Relaxed crystal structures

Pd15AgSn4 (P4/mmm), relaxed in r2SCAN:
{"group": "P4/mmm", "cell": {"a": 4.005, "c": 19.849}, "sites": [["Pd", "1a", 0, 0, 0], ["Pd", "2e", 0, 0.5, 0.5], ["Pd", "2g", 0, 0, 0.1998], ["Pd", "2g", 0, 0, 0.3995], ["Pd", "4i", 0, 0.5, 0.0998], ["Pd", "4i", 0, 0.5, 0.2988], ["Ag", "1c", 0.5, 0.5, 0], ["Sn", "2h", 0.5, 0.5, 0.1963], ["Sn", "2h", 0.5, 0.5, 0.399]]}

Pt6AlSn (P4/mmm), relaxed in r2SCAN:
{"group": "P4/mmm", "cell": {"a": 3.955, "c": 7.932}, "sites": [["Pt", "1a", 0, 0, 0], ["Pt", "1b", 0, 0, 0.5], ["Pt", "4i", 0, 0.5, 0.2383], ["Al", "1c", 0.5, 0.5, 0], ["Sn", "1d", 0.5, 0.5, 0.5]]}

Ca3Zn2Sn3 (Cmcm), relaxed in r2SCAN:
{"group": "Cmcm", "cell": {"a": 4.716, "b": 11.197, "c": 15.426}, "sites": [["Ca", "4c", 0, 0.1387, 0.25], ["Ca", "8f", 0, 0.4123, 0.1096], ["Zn", "8f", 0, 0.2857, 0.5991], ["Sn", "4c", 0, 0.8417, 0.25], ["Sn", "8f", 0, 0.1192, 0.0387]]}

Cd2Sn2Sb3As (C2), relaxed in r2SCAN:
{"group": "C2", "cell": {"a": 14.211, "b": 6.48, "c": 6.448, "beta": 116.44}, "sites": [["Cd", "4c", 0.119, 0, 0.8561], ["Sn", "4c", 0.1217, 0.524, 0.3821], ["Sb", "2a", 0, 0.266, 0], ["Sb", "4c", 0.2497, 0.2648, 0.7534], ["As", "2b", 0, 0.7584, 0.5]]}

Pt15AlSn4 (P4/mmm), relaxed in r2SCAN:
{"group": "P4/mmm", "cell": {"a": 3.996, "c": 20.022}, "sites": [["Pt", "1a", 0, 0, 0], ["Pt", "2e", 0, 0.5, 0.5], ["Pt", "2g", 0, 0, 0.1962], ["Pt", "2g", 0, 0, 0.3987], ["Pt", "4i", 0, 0.5, 0.0934], ["Pt", "4i", 0, 0.5, 0.2971], ["Al", "1c", 0.5, 0.5, 0], ["Sn", "2h", 0.5, 0.5, 0.1943], ["Sn", "2h", 0.5, 0.5, 0.3982]]}
